Crystal record: Ag2Li2TiS4 (Aem2)

Ag2Li2TiS4 was derived from Ag2Cu2TiS4 (I-42m; itself a constructed crystal) by replacing Cu by Li, then rearranging the Li and Ag atoms into a pattern of space group Aem2.

GPAW relaxed the cell in PBEsol, with GPAW's PBE PAW data sets, plane waves to 550 eV, Gaussian smearing of 0.02 eV. That geometry also served for the hybrid HSE06 (VASP). A copy was also relaxed with the machine-learned potential PET-OMat-S.

Computing times, on virtual CPUs of a shared AMD EPYC server
Method | k-points | One run
PBEsol (GPAW) | 3×3×3 | 3.5 min on 2 CPUs
r2SCAN (Quantum ESPRESSO) | 3×3×3 | not given
MS-B86bl (VASP) | 3×3×3 | not given
HSE06 (VASP) | 2×2×2 | not given
PET-OMat-S | n/a | under 1 s on 1 CPU
One run is the wall time to compute the 18-atom cell from scratch, at fixed geometry with those k-points, plus any analysis of its bands, orbitals and charges, which differs between methods.

The formation energy's elemental references include the S8 molecule.

The crystal is orthorhombic (Aem2). Its primitive cell in POSCAR format:
Ag2Li2TiS4
1.0
5.3538 0 4.2087
5.3538 0 -4.2087
0 8.1835 0
S Ti Li Ag
8 2 4 4
Direct
0.8988 0.3502 0.0071
0.3988 0.8502 0.4929
0.3827 0.3827 0.2844
0.8726 0.8726 0.7752
0.3502 0.8988 0.0071
0.8502 0.3988 0.4929
0.8827 0.8827 0.2156
0.3726 0.3726 0.7248
0.0065 0.0065 0.9933
0.5065 0.5065 0.5067
0.7432 0.2432 0.25
0.2432 0.7432 0.25
0.7167 0.7167 0.0004
0.2167 0.2167 0.4996
0.2473 0.7473 0.75
0.7473 0.2473 0.75
0.282 0.282 0.012
0.782 0.782 0.488

Method | Band gap (eV) | Formation energy (eV/atom) | Volume per atom (Å³) | Bulk modulus (GPa)
PBEsol | 1.48 | −0.914 | 20.49 | n/a
HSE06 | 2.56 | n/a | n/a | n/a
PET-OMat-S | n/a | −0.923 | 21.55 | 32

In PBEsol the gap is direct in this ordered cell; the valence edge is mainly S p and Ag d; the conduction edge is mainly Ti d.

At 0 K, PET-OMat-S finds no imaginary vibration in a supercell of 72 atoms.